Relaxed point defects in Al5LiTe2Sb4 (C2)

Each is one defect in a periodic cell, named by the atoms that it adds and removes. Nearby atoms may have rearranged, and its site needn't be the most stable one. Unless it was free, the lattice is the bulk crystal's, which may come from another functional.

One interstitial Sb atom (Al20Li4Sb17Te8, charge -1), loosely relaxed in r2SCAN+rVV10:
49
Lattice="-3.0769 9.2005 0 -12.3077 0 0.0001 -0.013 0 12.3808" pbc="T T T"
Li -2.826 3.06 0.056
Li -12.242 5.797 0.092
Sb -9.945 0.668 1.007
Te -11.68 2.825 1.137
Sb -4.743 7.735 1.438
Te -4.644 1.59 1.53
Sb -10.66 7.471 1.51
Te -7.667 4.516 1.622
Te -1.862 4.905 1.797
Al -3.03 0.044 3.055
Al -9.106 6.123 3.12
Al -6.156 3.085 3.161
Al -3.292 6.474 3.23
Al -12.079 8.962 3.229
Al -12.597 3.488 3.382
Sb -7.609 7.693 4.635
Sb -7.648 1.526 4.68
Sb -1.518 1.545 4.657
Sb -4.602 4.637 4.652
Sb -10.69 4.693 4.743
Sb -13.811 7.682 4.769
Al -3.053 3.064 6.149
Al -12.266 0.031 6.241
Al -6.089 0.001 6.174
Al -9.194 3.053 6.217
Al -6.143 6.116 6.188
Al -12.273 6.143 6.288
Sb -4.506 1.492 7.685
Sb -13.814 4.518 7.708
Sb -7.651 4.598 7.74
Sb -4.58 7.623 7.695
Sb -10.725 7.73 7.721
Sb -10.676 1.498 7.774
Al -6.018 3.031 9.167
Al -12.207 3.06 9.217
Al -3.045 6.063 9.197
Al -9.128 6.251 9.206
Al -6.124 9.109 9.258
Al -12.322 9.078 9.352
Te -10.647 4.652 10.598
Te -4.502 4.472 10.737
Te -1.4 1.41 10.752
Te -7.566 1.541 10.768
Sb -13.753 7.37 10.781
Sb -7.572 7.615 10.882
Li -9.197 3.124 12.309
Al -15.228 8.909 12.316
Li -6.087 5.932 12.363
Al -9.197 9.06 12.372

One interstitial Sb atom (Al20Li4Sb17Te8, charge -3), loosely relaxed in r2SCAN+rVV10:
49
Lattice="-3.0769 9.2005 0 -12.3077 0 0.0001 -0.013 0 12.3808" pbc="T T T"
Li -6.124 5.956 0.008
Al -9.23 9.036 0.024
Al -3.174 9.062 0.027
Li -12.243 6.048 0.099
Li -9.218 2.884 0.18
Te -8.114 4.967 1.335
Te -4.442 1.387 1.428
Sb -4.625 7.489 1.488
Te -11.031 1.507 1.606
Sb -10.986 7.885 1.599
Te -1.573 4.594 1.672
Al -9.498 6.291 3.083
Al -6.07 8.984 3.068
Al -12.441 3.087 3.245
Al -3.06 6.19 3.167
Al -9.159 0.257 3.306
Sb -8.07 2.794 3.446
Al -5.536 2.333 3.687
Sb -4.549 4.605 4.645
Sb -7.654 7.504 4.601
Sb -1.646 1.48 4.7
Sb -10.911 4.664 4.749
Sb -13.878 7.719 4.674
Al -5.471 0.598 5.495
Sb -8.065 0.576 5.767
Al -9.175 3.02 6.047
Al -6.184 6.006 6.209
Al -3.128 9.18 6.24
Al -3.029 3.158 6.261
Al -12.383 6.231 6.337
Sb -4.686 7.608 7.733
Sb -10.835 1.554 7.764
Sb -4.509 1.556 7.751
Sb -7.799 4.551 7.762
Sb -13.867 4.645 7.858
Sb -10.731 7.586 7.889
Al -6.189 2.995 9.166
Al -12.384 2.982 9.307
Al -3.142 6.171 9.349
Al -12.443 9.044 9.276
Al -6.319 9.03 9.277
Al -9.385 5.977 9.45
Te -4.684 4.495 10.731
Te -1.654 1.43 10.846
Te -7.664 1.469 10.834
Sb -7.709 7.499 10.91
Te -10.837 4.308 10.952
Sb -13.877 7.588 10.964
Li -3.056 3.151 12.371

One interstitial Sb atom (Al20Li4Sb17Te8, charge +2, atomic moments summing to 0.5 μB), loosely relaxed in r2SCAN+rVV10:
49
Lattice="-3.0769 9.2005 0 -12.3077 0 0.0001 -0.013 0 12.3808" pbc="T T T"
Li -9.258 3.173 0.021
Li -6.11 5.955 0.066
Al -15.353 9.181 0.149
Sb -13.09 7.022 0.919
Sb -4.663 7.626 1.506
Te -10.76 1.614 1.644
Te -4.662 1.495 1.717
Te -7.673 4.545 1.679
Sb -10.57 7.864 1.671
Te -1.868 4.222 1.825
Al -9.169 0.066 3.221
Al -9.148 6.12 3.169
Al -3.118 6.23 3.163
Al -6.054 9.118 3.175
Al -12.309 3.051 3.279
Al -6.169 3.117 3.278
Sb -10.736 4.646 4.69
Sb -13.781 7.661 4.691
Sb -7.641 7.654 4.716
Sb -1.516 1.492 4.756
Sb -7.668 1.585 4.791
Sb -4.59 4.653 4.753
Al -6.085 0.003 6.236
Al -3.032 3.09 6.236
Al -9.18 3.152 6.268
Al -6.156 6.126 6.306
Al -12.26 6.161 6.258
Al -15.315 9.174 6.253
Sb -10.653 1.527 7.748
Sb -4.526 1.53 7.77
Sb -13.78 4.595 7.787
Sb -10.677 7.666 7.767
Sb -4.592 7.701 7.784
Sb -7.704 4.654 7.888
Al -12.111 3.102 9.244
Al -6.029 3.111 9.237
Al -3.072 6.138 9.24
Al -9.055 0.047 9.267
Al -9.19 6.251 9.426
Al -6.128 9.19 9.358
Sb -13.886 7.869 10.731
Te -1.398 1.606 10.849
Te -4.503 4.593 10.816
Te -7.596 1.638 10.884
Te -10.838 4.723 10.875
Sb -7.537 7.651 10.977
Li -13.551 4.851 11.428
Al -6.047 0.002 12.323
Li -3.242 2.812 12.341

One interstitial Sb atom (Al20Li4Sb17Te8, charge -2, atomic moments summing to 0.4 μB), loosely relaxed in r2SCAN+rVV10:
49
Lattice="-3.0769 9.2005 0 -12.3077 0 0.0001 -0.013 0 12.3808" pbc="T T T"
Al -9.256 9.065 0.044
Li -9.349 2.93 0.072
Li -6.201 5.872 0.067
Li -12.216 6.039 0.077
Al -3.167 9.065 0.055
Te -4.434 1.388 1.438
Te -8.176 4.858 1.438
Sb -4.652 7.466 1.452
Te -11.015 1.495 1.63
Te -1.544 4.591 1.642
Sb -10.994 7.87 1.604
Al -3.041 6.197 3.107
Al -9.531 6.304 3.136
Al -6.056 8.966 3.055
Al -12.442 3.084 3.24
Al -9.123 0.226 3.347
Sb -7.998 2.737 3.48
Al -5.457 2.358 3.712
Sb -7.629 7.486 4.596
Sb -13.906 7.732 4.649
Sb -1.648 1.467 4.69
Sb -4.489 4.63 4.651
Sb -10.915 4.642 4.771
Al -5.356 0.597 5.511
Sb -7.933 0.511 5.812
Al -9.147 2.969 6.039
Al -6.139 6.013 6.198
Al -3.144 9.175 6.241
Al -3.063 3.095 6.269
Al -12.493 6.158 6.28
Sb -10.845 1.57 7.734
Sb -7.772 4.546 7.707
Sb -4.51 1.511 7.824
Sb -10.945 7.603 7.849
Sb -4.682 7.617 7.759
Sb -1.63 4.619 7.857
Al -6.195 3.008 9.179
Al -12.367 3.032 9.265
Al -9.293 6.101 9.303
Al -12.521 9.112 9.332
Al -3.153 6.175 9.375
Al -6.245 9.05 9.359
Te -7.695 1.488 10.836
Te -10.797 4.464 10.788
Te -4.712 4.508 10.752
Te -1.587 1.478 10.866
Sb -7.724 7.519 10.938
Sb -13.882 7.586 10.994
Li -3.063 3.159 12.364

One interstitial Al atom (Al21Li4Sb16Te8, charge +3), relaxed in r2SCAN+rVV10:
49
Lattice="-3.0769 9.2005 0 -12.3077 0 0.0001 -0.013 0 12.3808" pbc="T T T"
Li -3.206 3.073 0
Li -9.114 3.155 0.027
Li -6.052 6.007 0.015
Al -13.714 7.338 1.234
Sb -4.437 7.682 1.432
Te -10.793 1.683 1.537
Sb -10.941 7.706 1.545
Te -4.731 1.485 1.569
Te -1.59 4.605 1.589
Te -7.665 4.673 1.636
Al -9.264 6.163 3.118
Al -6.06 9.181 3.063
Al -9.243 0.102 3.182
Al -12.301 3.149 3.214
Al -6.238 3.085 3.161
Al -3.124 6.12 3.226
Sb -1.567 1.59 4.629
Sb -7.673 7.701 4.58
Sb -7.724 1.58 4.729
Sb -10.739 4.644 4.696
Sb -4.656 4.583 4.678
Sb -13.836 7.673 4.665
Al -6.12 0.002 6.169
Al -0.045 0.012 6.168
Al -3.054 3.113 6.211
Al -12.271 6.176 6.232
Al -6.19 6.159 6.178
Al -9.248 3.095 6.264
Sb -10.766 1.475 7.725
Sb -4.578 1.535 7.695
Sb -7.702 4.647 7.739
Sb -13.854 4.675 7.742
Sb -10.707 7.683 7.745
Sb -4.663 7.709 7.722
Al -12.256 3.107 9.154
Al -6.092 3.106 9.154
Al -9.149 6.218 9.311
Al -3.149 6.159 9.259
Al -12.243 9.196 9.276
Al -6.249 9.159 9.305
Te -10.616 4.476 10.655
Te -4.62 4.583 10.726
Te -7.648 1.607 10.795
Te -1.585 1.669 10.765
Sb -13.883 7.73 10.854
Sb -7.624 7.627 10.981
Li -12.166 5.871 12.122
Al -12.339 0.17 12.248
Al -9.314 9.127 12.293

One interstitial Al atom (Al21Li4Sb16Te8, charge +2, atomic moments summing to 0.4 μB), loosely relaxed in r2SCAN+rVV10:
49
Lattice="-3.0769 9.2005 0 -12.3077 0 0.0001 -0.013 0 12.3808" pbc="T T T"
Li -9.168 3.091 0.027
Li -6.125 5.971 0.014
Al -13.61 7.413 1.297
Sb -4.646 7.668 1.439
Sb -10.823 7.702 1.509
Te -4.701 1.549 1.564
Te -10.827 1.626 1.564
Te -7.724 4.613 1.635
Te -1.586 4.64 1.606
Al -9.203 0.055 3.15
Al -9.242 6.18 3.115
Al -6.118 9.186 3.073
Al -12.327 3.149 3.206
Al -6.228 3.105 3.166
Al -3.18 6.225 3.158
Sb -1.579 1.578 4.633
Sb -13.834 7.682 4.648
Sb -7.682 7.696 4.623
Sb -7.71 1.575 4.708
Sb -4.633 4.61 4.652
Sb -10.747 4.655 4.676
Al -6.142 0 6.184
Al -0.024 0.016 6.161
Al -9.236 3.107 6.23
Al -3.071 3.113 6.198
Al -12.299 6.165 6.216
Al -6.162 6.158 6.184
Sb -10.754 1.499 7.707
Sb -4.583 1.534 7.699
Sb -13.867 4.662 7.745
Sb -7.701 4.653 7.735
Sb -10.752 7.686 7.742
Sb -4.631 7.708 7.726
Al -12.256 3.101 9.154
Al -6.094 3.11 9.164
Al -9.165 6.233 9.291
Al -3.121 6.176 9.283
Al -12.282 9.197 9.286
Al -6.216 9.169 9.293
Te -10.609 4.477 10.647
Te -4.616 4.589 10.734
Te -7.638 1.589 10.798
Te -1.54 1.638 10.774
Sb -7.606 7.632 10.938
Sb -13.852 7.702 10.886
Li -12.127 5.872 12.158
Al -0.079 0.057 12.335
Al -9.239 9.148 12.299
Li -3.152 3.101 12.368

Te in place of one Li atom (Al20Li3Sb16Te9, charge +1), loosely relaxed in r2SCAN+rVV10:
48
Lattice="-3.0769 9.2005 0 -12.3077 0 0.0001 -0.013 0 12.3808" pbc="T T T"
Al -3.12 9.185 0.04
Te -12.885 6.619 0.653
Sb -4.673 7.612 1.436
Te -4.676 1.488 1.606
Te -10.812 1.584 1.553
Te -7.732 4.528 1.584
Sb -10.606 7.94 1.6
Te -2.002 4.104 1.844
Al -3.08 6.216 3.04
Al -9.219 0.073 3.146
Al -9.198 6.126 3.068
Al -6.076 9.108 3.093
Al -12.376 3.014 3.207
Al -6.189 3.12 3.179
Sb -10.781 4.622 4.588
Sb -7.675 7.643 4.632
Sb -13.799 7.65 4.611
Sb -1.534 1.438 4.721
Sb -7.693 1.584 4.699
Sb -4.617 4.669 4.651
Al -3.07 3.085 6.138
Al -9.236 3.12 6.175
Al -12.289 6.14 6.177
Al -6.175 6.102 6.222
Al -15.345 9.113 6.214
Al -9.203 9.19 6.156
Sb -10.708 1.513 7.692
Sb -4.551 1.508 7.681
Sb -13.814 4.575 7.702
Sb -10.701 7.638 7.694
Sb -7.728 4.611 7.761
Sb -4.584 7.61 7.753
Al -6.068 3.088 9.146
Al -9.095 0.018 9.192
Al -12.171 3.115 9.198
Al -3.045 6.063 9.261
Al -9.2 6.175 9.321
Al -6.14 9.148 9.255
Te -1.465 1.576 10.745
Te -4.606 4.565 10.745
Te -10.842 4.723 10.74
Sb -13.902 7.861 10.723
Te -7.635 1.621 10.794
Sb -7.579 7.627 10.862
Li -3.202 2.894 12.214
Al -9.144 9.189 12.214
Li -9.335 3.163 12.292
Li -6.174 5.972 12.378

Te in place of one Li atom (Al20Li3Sb16Te9, charge +3), relaxed in r2SCAN+rVV10:
48
Lattice="-3.0769 9.2005 0 -12.3077 0 0.0001 -0.013 0 12.3808" pbc="T T T"
Li -9.25 3.079 0.02
Te -12.297 5.992 0.001
Al -3.128 9.161 0.142
Sb -4.758 7.622 1.459
Te -4.72 1.529 1.59
Te -10.866 1.619 1.59
Te -7.75 4.573 1.589
Sb -10.711 7.826 1.594
Te -1.895 4.51 1.862
Al -6.25 3.107 3.148
Al -9.202 6.108 3.126
Al -6.148 9.158 3.088
Al -9.327 0.038 3.159
Al -12.414 3.105 3.243
Al -3.264 6.323 3.213
Sb -10.779 4.62 4.647
Sb -7.693 7.668 4.645
Sb -7.724 1.535 4.652
Sb -1.604 1.506 4.684
Sb -4.657 4.594 4.655
Sb -13.868 7.672 4.689
Al -6.143 0.012 6.157
Al -9.236 3.08 6.18
Al -3.099 3.085 6.187
Al -12.312 6.137 6.195
Al -6.166 6.118 6.193
Al -3.101 9.187 6.21
Sb -10.738 1.507 7.706
Sb -4.585 1.515 7.709
Sb -13.857 4.611 7.726
Sb -7.69 4.593 7.718
Sb -10.755 7.689 7.679
Sb -4.63 7.664 7.745
Al -9.137 0.026 9.229
Al -12.244 3.09 9.156
Al -6.073 3.096 9.183
Al -9.043 6.355 9.157
Al -3.121 6.087 9.254
Al -6.159 9.19 9.289
Te -10.46 4.564 10.486
Te -7.653 1.599 10.815
Te -1.405 1.552 10.808
Te -4.562 4.524 10.769
Sb -13.904 7.796 10.787
Sb -7.543 7.643 10.909
Al -9.176 9.171 12.241
Li -3.103 2.972 12.365
Li -6.151 5.92 12.365

Te in place of one Li atom (Al20Li3Sb16Te9, charge -1), loosely relaxed in r2SCAN+rVV10:
48
Lattice="-3.0769 9.2005 0 -12.3077 0 0.0001 -0.013 0 12.3808" pbc="T T T"
Li -3.155 3.023 0.029
Li -6.154 5.947 0.021
Al -9.327 9.061 0.03
Sb -11.021 7.531 1.366
Sb -4.729 7.665 1.484
Te -4.789 1.539 1.607
Te -7.818 4.61 1.605
Te -10.884 1.51 1.654
Te -1.738 4.531 1.74
Al -9.344 6.268 3.034
Al -3.079 0.002 3.094
Al -3.147 6.294 3.124
Al -12.296 9.115 3.085
Al -12.412 3.096 3.224
Al -6.299 3.15 3.157
Sb -7.817 1.6 4.646
Sb -4.59 4.617 4.59
Sb -10.79 4.662 4.648
Sb -7.742 7.712 4.616
Sb -1.604 1.531 4.729
Sb -13.852 7.684 4.715
Al -6.201 0.101 6.114
Al -6.093 6.194 6.07
Al -3.086 3.138 6.246
Al -12.325 6.136 6.244
Al -9.324 3.119 6.254
Al -3.107 9.192 6.256
Sb -7.626 4.699 7.608
Sb -4.643 1.558 7.718
Sb -10.853 7.851 7.665
Sb -10.885 1.584 7.825
Sb -1.569 4.665 7.83
Sb -4.66 7.659 7.758
Al -8.979 6.624 9.039
Al -6.143 3.14 9.214
Al -6.264 9.14 9.28
Al -9.355 0.013 9.356
Al -3.044 6.282 9.377
Al -12.388 3.148 9.453
Te -9.893 4.403 9.886
Te -1.657 1.446 10.815
Te -4.586 4.582 10.752
Te -7.657 1.563 10.864
Sb -13.709 7.609 11.047
Sb -7.599 7.684 10.977
Te -11.996 4.391 11.771
Li -9.466 3.159 12.375
Al -3.127 9.111 12.36

Te in place of one Li atom (Al20Li3Sb16Te9, charge -3), loosely relaxed in r2SCAN+rVV10:
48
Lattice="-3.0769 9.2005 0 -12.3077 0 0.0001 -0.013 0 12.3808" pbc="T T T"
Li -6.232 5.942 0.058
Sb -10.753 7.682 1.434
Sb -4.641 7.669 1.413
Te -4.623 1.597 1.53
Te -7.91 4.414 1.521
Te -13.787 4.626 1.64
Te -11.18 0.99 2.701
Al -9.161 6.216 3.003
Al -2.953 0.019 3.066
Al -6.169 3.213 3.057
Al -2.979 6.309 3.055
Al -12.032 9.078 3.288
Al -12.329 3.207 3.353
Sb -4.485 4.663 4.538
Sb -7.593 1.672 4.633
Sb -7.61 7.701 4.585
Sb -10.666 4.749 4.709
Sb -1.627 1.623 4.784
Sb -13.684 7.551 4.815
Al -12.206 0.052 6.144
Al -6.126 0.064 6.055
Al -6.037 6.136 6.08
Al -9.181 3.129 6.208
Al -3.092 3.177 6.313
Al -12.253 6.015 6.42
Sb -4.545 7.651 7.646
Sb -10.761 7.848 7.636
Sb -4.69 1.57 7.656
Sb -7.595 4.701 7.674
Sb -10.726 1.618 7.758
Sb -13.733 4.467 7.987
Al -9.034 6.487 9.061
Al -6.334 9.043 9.053
Al -9.26 0.022 9.324
Al -6.129 3.101 9.25
Al -3.006 6.187 9.286
Al -12.061 2.995 9.655
Te -1.867 1.374 10.514
Te -10.466 4.985 10.462
Te -4.586 4.602 10.764
Te -7.721 1.693 10.88
Sb -13.805 7.639 10.9
Sb -7.582 7.675 10.873
Al -0.155 0.047 12.111
Te -11.219 2.312 12.107
Li -2.945 3.067 12.322
Li -12.165 5.93 12.285
Al -9.226 9.198 12.269

Te in place of one Li atom (Al20Li3Sb16Te9, charge +2, atomic moments summing to 0.5 μB), loosely relaxed in r2SCAN+rVV10:
48
Lattice="-3.0769 9.2005 0 -12.3077 0 0.0001 -0.013 0 12.3808" pbc="T T T"
Al -3.113 9.176 0.048
Te -12.99 6.868 0.697
Sb -4.67 7.574 1.414
Te -10.8 1.591 1.545
Te -4.659 1.49 1.595
Te -7.734 4.498 1.578
Sb -10.575 7.896 1.629
Te -1.82 4.271 1.763
Al -9.243 0.056 3.148
Al -9.171 6.067 3.097
Al -3.145 6.197 3.11
Al -6.071 9.086 3.063
Al -12.32 3.025 3.214
Al -6.209 3.076 3.167
Sb -10.766 4.617 4.631
Sb -13.813 7.638 4.624
Sb -7.662 7.636 4.62
Sb -7.698 1.548 4.703
Sb -1.547 1.455 4.669
Sb -4.631 4.602 4.654
Al -3.062 3.059 6.148
Al -9.217 3.108 6.194
Al -12.292 6.14 6.194
Al -6.169 6.096 6.213
Al -15.343 9.146 6.199
Al -9.192 9.171 6.154
Sb -10.719 1.53 7.706
Sb -4.551 1.492 7.683
Sb -13.812 4.558 7.696
Sb -10.69 7.628 7.695
Sb -4.585 7.627 7.729
Sb -7.721 4.613 7.773
Al -6.059 3.081 9.144
Al -9.074 0.032 9.168
Al -12.184 3.124 9.232
Al -3.076 6.032 9.222
Al -9.219 6.163 9.342
Al -6.149 9.133 9.259
Sb -13.925 7.86 10.646
Te -4.596 4.555 10.746
Te -7.644 1.624 10.795
Te -1.469 1.555 10.756
Te -10.925 4.781 10.79
Sb -7.583 7.611 10.869
Li -3.172 2.922 12.245
Al -9.14 9.196 12.197
Li -9.358 3.189 12.258
Li -6.187 5.935 12.369

Te in place of one Li atom (Al20Li3Sb16Te9, charge -2, atomic moments summing to 0.5 μB), loosely relaxed in r2SCAN+rVV10:
48
Lattice="-3.0769 9.2005 0 -12.3077 0 0.0001 -0.013 0 12.3808" pbc="T T T"
Li -6.251 5.929 0.038
Sb -4.655 7.642 1.375
Sb -10.76 7.676 1.449
Te -7.905 4.418 1.53
Te -4.637 1.592 1.553
Te -13.79 4.601 1.663
Te -11.161 0.993 2.474
Al -9.158 6.208 3.008
Al -3.004 6.307 3.04
Al -6.023 9.195 3.044
Al -6.184 3.213 3.075
Al -12.026 9.087 3.281
Al -12.342 3.179 3.357
Sb -4.502 4.676 4.54
Sb -7.606 7.696 4.577
Sb -7.62 1.675 4.657
Sb -10.676 4.729 4.692
Sb -1.607 1.583 4.777
Sb -13.73 7.611 4.787
Al -6.116 0.056 6.056
Al -6.053 6.145 6.094
Al -12.243 0.037 6.22
Al -9.2 3.137 6.231
Al -3.093 3.161 6.264
Al -12.269 6.059 6.362
Sb -10.736 7.818 7.637
Sb -4.651 1.554 7.651
Sb -7.591 4.679 7.683
Sb -4.57 7.648 7.69
Sb -10.717 1.592 7.79
Sb -13.773 4.509 7.907
Al -9.026 6.44 9.071
Al -6.29 9.093 9.124
Al -6.088 3.091 9.229
Al -9.205 0.009 9.324
Al -3.008 6.189 9.294
Al -12.138 3.025 9.551
Te -10.588 4.973 10.463
Te -1.785 1.435 10.622
Te -4.583 4.607 10.756
Te -7.666 1.683 10.852
Sb -13.763 7.638 10.888
Sb -7.599 7.685 10.88
Al -0.074 0.026 12.145
Te -11.089 2.365 12.159
Li -12.204 5.947 12.343
Al -9.229 9.196 12.298
Li -3.008 3.102 12.371

Te in place of one Al atom (Al19Li4Sb16Te9, charge +3), relaxed in r2SCAN+rVV10:
48
Lattice="-3.0769 9.2005 0 -12.3077 0 0.0001 -0.013 0 12.3808" pbc="T T T"
Li -9.323 2.875 0.044
Al -6.201 0.056 0.082
Sb -5.291 7.691 0.884
Sb -10.837 7.658 1.444
Te -10.998 1.371 1.58
Te -4.763 1.725 1.595
Te -1.524 4.494 1.608
Te -7.93 4.462 1.706
Al -6.279 9.193 2.928
Al -9.315 6.227 3.092
Te -3.103 6.272 3.093
Al -12.233 9.194 3.057
Al -12.316 3.014 3.249
Al -6.305 3.134 3.223
Sb -1.59 1.414 4.574
Sb -7.689 7.669 4.591
Sb -7.713 1.514 4.739
Sb -10.751 4.615 4.652
Sb -4.648 4.531 4.836
Sb -13.626 7.761 4.857
Al -0.019 0.038 6.228
Al -2.927 3.005 6.216
Al -9.203 3.125 6.212
Al -6.158 6.278 6.24
Al -9.193 9.153 6.194
Al -12.161 6.068 6.341
Sb -10.681 1.536 7.719
Sb -4.574 1.53 7.675
Sb -7.648 4.659 7.748
Sb -13.818 4.618 7.774
Sb -4.582 7.724 7.785
Sb -10.642 7.677 7.867
Al -6.054 3.093 9.166
Al -12.101 3.192 9.196
Al -2.969 0.148 9.279
Al -3.018 6.218 9.292
Al -12.321 9.151 9.323
Al -9.031 6.197 9.434
Te -4.579 4.603 10.684
Te -7.624 1.586 10.773
Te -1.426 1.771 10.778
Te -10.606 4.612 10.822
Sb -13.797 7.64 10.924
Sb -7.459 7.944 11.051
Li -6.503 5.52 12.182
Al -3.265 9.093 12.184
Li -3.189 3.096 12.333
Li -12.29 6.008 12.351

Te in place of one Al atom (Al19Li4Sb16Te9, charge +1), relaxed in r2SCAN+rVV10:
48
Lattice="-3.0769 9.2005 0 -12.3077 0 0.0001 -0.013 0 12.3808" pbc="T T T"
Li -6.098 5.966 0.042
Te -11.186 2.033 1.146
Sb -10.648 7.433 1.408
Sb -4.7 7.723 1.461
Te -4.666 1.527 1.579
Te -7.683 4.531 1.64
Te -1.728 4.684 1.631
Te -12.265 9.162 3.025
Al -12.476 3.183 3.081
Al -3.192 6.281 3.065
Al -6.11 9.177 3.116
Al -6.153 3.087 3.155
Al -9.133 6.117 3.161
Sb -10.772 4.588 4.593
Sb -1.543 1.562 4.652
Sb -4.588 4.628 4.652
Sb -7.633 7.653 4.68
Sb -7.583 1.571 4.813
Sb -13.872 7.53 4.805
Al -12.309 0.045 6.214
Al -9.295 3.09 6.213
Al -3.049 3.1 6.2
Al -6.137 6.094 6.221
Al -12.219 6.045 6.272
Al -9.171 9.112 6.252
Sb -4.587 1.536 7.698
Sb -7.721 4.601 7.746
Sb -4.6 7.654 7.715
Sb -10.754 1.531 7.771
Sb -1.571 4.632 7.79
Sb -10.785 7.681 7.762
Al -12.286 3.095 9.243
Al -6.094 3.083 9.206
Al -6.222 9.118 9.238
Al -9.215 6.208 9.284
Al -3.047 6.243 9.344
Al -12.359 9.147 9.335
Te -1.612 1.537 10.722
Te -10.754 4.635 10.718
Te -4.595 4.588 10.728
Te -7.616 1.526 10.821
Sb -7.595 7.569 10.894
Sb -13.821 7.693 10.973
Al -0.098 0.029 12.329
Li -9.171 3.163 12.279
Al -9.17 9.096 12.338
Li -3.107 3.081 12.366
Li -12.405 5.942 12.368

Te in place of one Al atom (Al19Li4Sb16Te9, charge +2, atomic moments summing to 0.5 μB), relaxed in r2SCAN+rVV10:
48
Lattice="-3.0769 9.2005 0 -12.3077 0 0.0001 -0.013 0 12.3808" pbc="T T T"
Li -9.322 2.891 0.043
Al -6.164 0.036 0.08
Sb -5.194 7.667 1.048
Te -13.644 4.375 1.39
Sb -10.8 7.663 1.472
Te -10.913 1.33 1.59
Te -4.73 1.708 1.612
Te -7.903 4.47 1.693
Al -3.163 0.003 3.008
Al -12.303 3.022 3.134
Al -9.295 6.213 3.106
Te -3.215 6.368 3.101
Al -12.221 9.154 3.093
Al -6.289 3.134 3.217
Sb -1.565 1.482 4.579
Sb -10.773 4.606 4.629
Sb -7.7 7.679 4.622
Sb -7.721 1.532 4.738
Sb -4.688 4.606 4.809
Sb -13.706 7.775 4.852
Al -12.338 0.075 6.241
Al -9.225 3.14 6.211
Al -2.968 3.053 6.184
Al -9.217 9.171 6.206
Al -12.216 6.069 6.293
Al -6.19 6.268 6.267
Sb -4.574 1.543 7.67
Sb -10.697 1.56 7.736
Sb -13.837 4.615 7.775
Sb -7.681 4.659 7.768
Sb -10.698 7.672 7.832
Sb -4.591 7.722 7.773
Al -6.069 3.095 9.174
Al -12.141 3.18 9.219
Al -3.01 0.099 9.275
Al -3.033 6.217 9.293
Al -12.339 9.158 9.323
Al -9.081 6.217 9.416
Te -4.57 4.583 10.699
Te -7.621 1.573 10.79
Te -1.443 1.688 10.77
Te -10.621 4.603 10.812
Sb -13.798 7.627 10.919
Sb -7.496 7.873 11.018
Li -6.456 5.594 12.206
Al -3.226 9.074 12.241
Li -3.142 3.065 12.337
Li -12.227 6.049 12.338

Sb in place of one Li atom (Al20Li3Sb17Te8, charge +2), relaxed in r2SCAN+rVV10:
48
Lattice="-3.0769 9.2005 0 -12.3077 0 0.0001 -0.013 0 12.3808" pbc="T T T"
Li -9.233 3.069 0.018
Sb -12.296 5.873 0.015
Al -3.108 9.151 0.099
Sb -4.737 7.64 1.465
Sb -10.762 7.78 1.542
Te -4.714 1.539 1.584
Te -10.868 1.614 1.588
Te -7.752 4.583 1.601
Te -1.904 4.482 1.856
Al -9.293 0.029 3.135
Al -9.225 6.153 3.106
Al -6.145 9.168 3.089
Al -12.423 3.103 3.238
Al -6.239 3.117 3.155
Al -3.245 6.305 3.201
Sb -10.78 4.631 4.631
Sb -7.692 7.672 4.643
Sb -7.726 1.548 4.653
Sb -1.595 1.505 4.696
Sb -4.657 4.617 4.665
Sb -13.856 7.678 4.673
Al -6.149 0.014 6.158
Al -9.24 3.097 6.175
Al -3.096 3.096 6.189
Al -12.311 6.141 6.193
Al -6.165 6.131 6.198
Al -3.093 9.181 6.209
Sb -10.736 1.513 7.697
Sb -4.588 1.523 7.71
Sb -13.859 4.622 7.736
Sb -7.69 4.61 7.708
Sb -10.761 7.693 7.689
Sb -4.627 7.67 7.751
Al -9.175 0.01 9.246
Al -12.232 3.096 9.152
Al -6.087 3.103 9.181
Al -9.062 6.335 9.168
Al -3.102 6.128 9.275
Al -6.161 9.195 9.296
Te -10.46 4.545 10.498
Te -7.644 1.581 10.811
Te -1.416 1.573 10.81
Te -4.573 4.542 10.759
Sb -13.859 7.749 10.829
Sb -7.556 7.646 10.91
Al -9.191 9.152 12.275
Li -3.121 2.987 12.356
Li -6.149 5.939 12.377

Sb in place of one Li atom (Al20Li3Sb17Te8, charge +4), relaxed in r2SCAN+rVV10:
48
Lattice="-3.0769 9.2005 0 -12.3077 0 0.0001 -0.013 0 12.3808" pbc="T T T"
Li -9.219 3.062 0.071
Al -3.16 9.155 0.133
Sb -4.751 7.58 1.432
Te -10.799 1.533 1.572
Te -4.686 1.531 1.579
Te -7.703 4.536 1.615
Te -1.56 4.583 1.646
Sb -10.615 7.797 1.671
Al -3.183 6.314 3.133
Al -6.128 9.133 3.062
Al -9.279 0.008 3.2
Al -12.25 3.06 3.221
Al -6.208 3.068 3.174
Al -9.129 6.051 3.169
Sb -1.598 1.556 4.599
Sb -4.596 4.603 4.608
Sb -7.678 7.681 4.649
Sb -7.7 1.522 4.696
Sb -10.739 4.618 4.688
Sb -13.862 7.667 4.695
Al -0.024 0.038 6.173
Al -9.209 3.08 6.225
Al -3.096 3.076 6.164
Al -12.317 6.128 6.198
Al -6.164 6.105 6.173
Al -9.22 9.176 6.193
Sb -4.596 1.522 7.693
Sb -10.775 1.558 7.74
Sb -1.574 4.612 7.705
Sb -10.781 7.66 7.709
Sb -4.659 7.713 7.686
Sb -7.713 4.62 7.775
Al -9.164 0.037 9.214
Al -12.386 3.053 9.197
Al -6.077 3.097 9.18
Al -3.191 6.079 9.178
Al -9.143 6.314 9.257
Al -6.23 9.145 9.27
Sb -14.023 7.815 10.683
Te -1.5 1.49 10.813
Te -7.676 1.61 10.799
Te -4.571 4.54 10.754
Te -10.745 4.572 10.761
Sb -7.599 7.627 10.934
Al -6.103 0.006 12.253
Li -6.176 5.899 12.343
Li -3.095 3.015 12.351
Sb -12.333 6.283 12.363
